Relaxed surfaces of HgCdNi2 (Fdd2)

Miller indices refer to the conventional cell with roughly a = 11.4 Å, b = 11.4 Å, c = 11.4 Å. A slab's termination, or an adsorbate's site, needn't be the most stable one. Unless it was free, the lattice is the bulk crystal's, which may come from another functional.

A (111) slab (12 Cd, 12 Hg and 24 Ni atoms, net moment 11.5 μB), relaxed in r2SCAN with the first 20 atoms held:
48
Lattice="8.059 0 0 4.0268 6.9866 0 0 0 27.1145" pbc="T T F"
Hg 4.007 0.511 11.247
Cd 2.43 3.253 11.207
Cd 5.644 3.262 11.197
Ni 1.248 0.713 11.378
Ni 6.834 0.707 11.379
Ni 4.034 5.55 11.381
Cd 9.673 5.591 12.841
Hg 8.075 2.864 12.862
Cd 6.459 5.585 12.853
Ni 0.019 0.002 13.341
Cd 2.419 1.399 13.832
Hg 5.637 1.405 13.825
Hg 4.045 4.155 13.774
Ni 8.071 1.427 15.307
Ni 5.278 6.274 15.304
Ni 10.863 6.275 15.31
Cd 6.448 3.732 15.479
Hg 9.666 3.736 15.471
Hg 8.037 6.465 15.45
Ni 4.042 2.332 15.946
Hg 8.073 2.055 7.297
Hg 5.802 5.969 7.313
Cd 10.365 5.991 7.37
Hg 5.503 1.446 8.709
Cd 2.443 1.412 8.832
Ni 6.83 3.943 8.773
Ni 9.29 3.952 8.77
Hg 3.995 4.063 8.756
Ni 8.065 6.074 8.776
Ni 4.022 6.979 9.401
Ni 8.068 2.321 10.072
Ni 6.043 5.814 10.081
Ni 10.072 5.817 10.083
Ni 8.057 4.652 10.813
Ni 2.019 1.159 16.61
Ni 6.061 1.163 16.616
Ni 4.05 4.671 16.597
Ni 0.008 0.013 17.34
Ni 4.036 0.899 17.934
Ni 2.778 3.063 17.912
Ni 5.299 3.065 17.917
Cd 6.48 5.602 17.863
Cd 9.634 5.603 17.855
Hg 8.051 3.021 18.019
Cd 1.7 1.027 19.358
Cd 6.362 1.018 19.365
Hg 4.026 5.015 19.412
Ni 4.029 2.362 19.796

A (111) slab (12 Cd, 12 Hg and 24 Ni atoms, net moment 11.6 μB), relaxed in r2SCAN with the first 20 atoms held:
48
Lattice="8.059 0 0 4.0268 6.9866 0 0 0 27.0683" pbc="T T F"
Ni 4.031 2.314 11.179
Cd 1.612 0.923 11.629
Cd 6.457 0.915 11.64
Hg 4.002 5.159 11.68
Ni 8.061 3.211 11.813
Ni 6.828 5.355 11.811
Ni 9.302 5.361 11.811
Hg 4.042 0.525 13.295
Cd 2.427 3.246 13.286
Cd 5.641 3.253 13.274
Ni 8.073 4.65 13.774
Hg 8.072 1.817 14.206
Cd 10.472 6.047 14.265
Hg 5.632 6.053 14.258
Ni 6.831 3.937 15.742
Ni 9.304 3.935 15.736
Ni 8.066 6.075 15.74
Cd 2.416 1.393 15.912
Hg 5.634 1.398 15.904
Hg 4.005 4.126 15.883
Ni 4.014 2.319 7.306
Cd 6.347 3.652 7.73
Hg 9.78 3.653 7.682
Hg 8.07 6.653 7.665
Ni 2.773 1.589 9.201
Ni 5.282 1.598 9.185
Hg 8.031 1.743 9.216
Ni 4.033 3.756 9.19
Hg 5.536 6.077 9.187
Cd 10.492 6.053 9.267
Ni 8.055 4.644 9.79
Ni 2.01 3.479 10.519
Ni 6.049 3.48 10.516
Ni 8.067 6.966 10.509
Ni 0.016 0.021 16.3
Ni 8.078 2.341 17.035
Ni 6.046 5.827 17.034
Ni 10.086 5.826 17.026
Ni 8.065 4.672 17.716
Ni 1.255 0.734 18.334
Ni 6.82 0.735 18.322
Cd 2.432 3.325 18.295
Cd 5.616 3.324 18.283
Ni 4.034 5.613 18.341
Hg 4.021 0.939 18.738
Cd 6.421 5.727 19.69
Cd 9.703 5.746 19.682
Hg 8.051 2.62 19.792

A (110) slab (18 Cd, 18 Hg and 36 Ni atoms, net moment 15.3 μB), relaxed in r2SCAN:
72
Lattice="8.064 0 0 0 11.401 0 0 0 27.3376" pbc="T T F"
Hg 5.895 11.183 7.337
Cd 2.252 0.233 7.371
Cd 6.198 2.746 7.411
Ni 0.193 9.984 7.833
Hg 2.333 8.342 8.005
Ni 8.032 0.859 8.607
Ni 4.019 1.873 8.575
Hg 3.871 5.919 8.709
Hg 0.174 3.5 9.313
Ni 5.195 3.723 9.645
Cd 4.047 10.78 9.616
Ni 1.994 1.448 9.749
Ni 2.806 3.677 9.708
Cd 7.928 8.048 9.657
Ni 6.033 1.442 9.795
Ni 1.269 10.549 9.778
Ni 6.838 10.522 9.767
Ni 8.05 0.898 11.022
Ni 4.014 1.965 11.001
Hg 5.435 8.533 11.03
Hg 1.646 5.749 11.071
Cd 6.318 5.774 11.053
Cd 2.406 8.546 11.258
Ni 4.025 4.316 11.659
Ni 0.01 9.963 11.723
Hg 6.513 2.975 12.02
Hg 2.491 0.03 12.12
Cd 1.562 2.932 12.068
Cd 5.635 11.39 12.103
Ni 0.01 7.64 12.415
Ni 4.021 6.587 12.45
Ni 6.07 7.105 13.626
Hg 0.008 0.612 13.669
Cd 4.04 2.332 13.669
Ni 2.789 4.849 13.679
Ni 5.29 4.849 13.658
Cd 0.008 5.163 13.669
Ni 2.009 7.105 13.712
Hg 4.04 9.122 13.669
Ni 1.252 9.376 13.68
Ni 6.827 9.376 13.658
Ni 4.059 6.587 14.887
Ni 0.005 7.64 14.922
Hg 5.588 0.03 15.218
Cd 2.445 11.39 15.235
Cd 6.517 2.932 15.269
Hg 1.566 2.975 15.317
Ni 0.005 9.963 15.615
Ni 4.054 4.316 15.679
Cd 5.673 8.546 16.079
Ni 0.03 0.898 16.315
Ni 4.066 1.965 16.337
Hg 6.433 5.749 16.266
Cd 1.762 5.774 16.285
Hg 2.645 8.533 16.308
Ni 2.046 1.442 17.543
Ni 6.085 1.448 17.589
Ni 5.274 3.677 17.63
Ni 1.242 10.522 17.571
Ni 6.81 10.549 17.56
Ni 2.884 3.723 17.692
Cd 0.152 8.048 17.68
Cd 4.033 10.78 17.722
Hg 7.905 3.5 18.024
Hg 4.209 5.919 18.629
Ni 0.048 0.859 18.731
Ni 4.06 1.873 18.762
Hg 5.747 8.342 19.333
Ni 7.887 9.984 19.505
Cd 1.881 2.746 19.926
Cd 5.827 0.233 19.967
Hg 2.185 11.183 20.001

A (101) slab (18 Cd, 18 Hg and 36 Ni atoms, net moment 14.9 μB), relaxed in r2SCAN with the first 26 atoms held:
72
Lattice="8.0667 0 0 0 11.3934 0 0 0 27.3355" pbc="T T F"
Ni 8.064 1.433 11.645
Ni 4.03 7.112 11.645
Cd 5.641 2.848 12.049
Cd 1.608 5.697 12.049
Hg 2.478 2.875 12.079
Hg 6.511 5.67 12.079
Ni 4.033 9.418 12.424
Ni 0 10.52 12.424
Cd 0.008 3.415 13.65
Cd 4.041 5.13 13.65
Cd 4.043 0.567 13.651
Ni 1.235 0.873 13.657
Ni 6.829 0.878 13.656
Ni 2.796 7.667 13.656
Ni 5.268 7.672 13.657
Cd 0.009 7.978 13.651
Ni 2.014 9.96 13.659
Ni 6.047 9.978 13.659
Ni 4.037 9.423 14.897
Ni 0.004 10.515 14.897
Hg 5.615 2.822 15.212
Hg 1.582 5.723 15.212
Hg 2.437 2.848 15.257
Hg 6.471 5.697 15.257
Ni 0.002 1.415 15.678
Ni 4.035 7.13 15.678
Hg 2.055 4.269 7.003
Hg 6.089 4.276 7.003
Ni 0.032 3.62 8.529
Ni 4.065 4.925 8.529
Cd 4.119 2.452 9.369
Cd 0.086 6.093 9.369
Cd 4.176 8.883 9.641
Cd 0.143 11.055 9.641
Ni 1.292 2.016 9.737
Ni 6.866 1.991 9.723
Ni 2.052 4.288 9.667
Ni 6.085 4.257 9.667
Ni 5.325 6.529 9.737
Ni 2.833 6.554 9.723
Hg 2.931 0.016 10.215
Hg 6.965 8.529 10.215
Ni 0.03 3.753 10.962
Ni 4.064 4.792 10.962
Hg 1.677 8.664 11.202
Hg 5.711 11.274 11.202
Cd 1.69 8.586 16.099
Cd 5.723 11.352 16.099
Hg 6.596 8.558 16.208
Hg 2.563 11.381 16.208
Ni 8.043 3.764 16.382
Ni 4.01 4.781 16.382
Ni 1.187 2.006 17.647
Ni 6.81 1.99 17.63
Ni 6.007 4.247 17.613
Ni 1.974 4.298 17.613
Ni 5.22 6.539 17.647
Ni 2.777 6.555 17.63
Cd 3.992 2.239 17.708
Cd 8.025 6.307 17.708
Cd 4.384 9.091 17.993
Cd 0.351 10.847 17.993
Ni 8.026 3.774 18.85
Ni 3.992 4.771 18.85
Hg 1.736 8.627 19.251
Hg 5.77 11.311 19.251
Ni 7.924 1.503 19.614
Ni 3.891 7.042 19.614
Hg 2.213 2.717 20.036
Cd 5.7 2.905 20.032
Cd 1.667 5.64 20.032
Hg 6.247 5.828 20.036

A (331) slab (24 Cd, 24 Hg and 48 Ni atoms, net moment 22 μB), relaxed in r2SCAN with the first 41 atoms held:
96
Lattice="8.064 0 0 -4.0243 17.5704 0 0 0 25.6157" pbc="T T F"
Hg 0.008 12.584 10.748
Ni 4.039 7.027 10.79
Cd 1.62 3.327 11.273
Hg 6.484 3.349 11.336
Ni -1.227 10.085 11.339
Ni 1.242 10.084 11.336
Hg 4.04 9.81 11.402
Hg 1.596 15.156 11.732
Cd -1.605 15.164 11.798
Cd 5.651 0.552 11.925
Ni 2.018 7.847 11.873
Ni 6.061 7.843 11.858
Ni 4.051 16.629 11.86
Hg 2.489 0.566 11.953
Cd 0.008 5.9 12.324
Ni 2.798 5.611 12.394
Ni 5.281 5.61 12.391
Hg -2.474 12.39 12.423
Cd 2.429 12.391 12.454
Ni 0.009 8.669 12.946
Cd 4.04 3.126 12.978
Ni 4.047 14.573 13.146
Ni 4.04 7.593 13.193
Ni 0.004 11.083 13.179
Hg 0.008 1.488 13.364
Ni 0.015 13.5 13.406
Cd 5.66 9.801 13.889
Hg 2.459 9.822 13.952
Hg 0.015 16.284 14.018
Ni -2.782 16.558 13.952
Ni 2.813 16.558 13.955
Hg 1.596 4.059 14.348
Cd 6.459 4.068 14.414
Ni 4.051 5.532 14.477
Cd 1.626 7.026 14.541
Ni -2.006 14.32 14.489
Ni 2.037 14.317 14.475
Hg -1.535 7.04 14.569
Cd 4.047 12.374 14.94
Ni -1.226 12.084 15.01
Ni 1.257 12.083 15.007
Cd -1.793 17.367 7.232
Hg 1.765 17.368 7.202
Ni 4.038 15.809 8.012
Ni 4.031 1.646 8.082
Hg 4.014 5.988 8.195
Ni -0.027 0.574 8.364
Hg -0.037 3.252 8.512
Hg -1.517 14.548 8.457
Cd 1.552 14.537 8.515
Ni 2.801 3.625 8.804
Ni 5.242 3.612 8.812
Hg 5.885 8.715 9.071
Hg 2.479 11.659 9.117
Cd 2.296 8.661 9.188
Cd -2.444 11.678 9.233
Ni 1.975 1.459 9.293
Ni 0.032 10.302 9.329
Ni 6.059 1.455 9.35
Hg 1.395 5.873 9.623
Cd -0.001 17.021 9.682
Cd 6.488 5.907 9.756
Ni -2.77 16.733 9.817
Ni 2.77 16.701 9.825
Cd 4.06 14.222 10.217
Ni 4.013 2.191 10.424
Ni 0.014 8.116 10.531
Ni 4.028 4.618 10.595
Ni -0.002 1.161 10.685
Cd 2.492 1.147 15.126
Hg 5.567 1.238 15.063
Ni 4.049 15.114 15.522
Cd -0.008 9.584 15.614
Ni 4.07 3.427 15.67
Ni -3.994 17.521 15.743
Ni 0.026 14.071 15.817
Ni 0.063 2.376 15.876
Ni 2.796 5.421 16.462
Ni 5.319 5.459 16.46
Cd 1.703 16.233 16.593
Hg 3.979 7.811 16.708
Hg 0.048 5.246 16.931
Ni 2.08 3.188 17.007
Ni 6.105 3.222 17.017
Cd 2.527 10.444 16.986
Hg 5.58 10.561 17.05
Ni 0.015 11.855 16.998
Cd -2.239 13.612 17.123
Hg 2.257 13.419 17.23
Hg -1.059 16.328 17.284
Ni 1.309 0.944 17.51
Ni 6.901 0.976 17.487
Cd 4.125 1.447 17.805
Ni 4.086 4.068 17.906
Cd 4.218 16.143 18.028
Ni 0.065 2.874 18.138
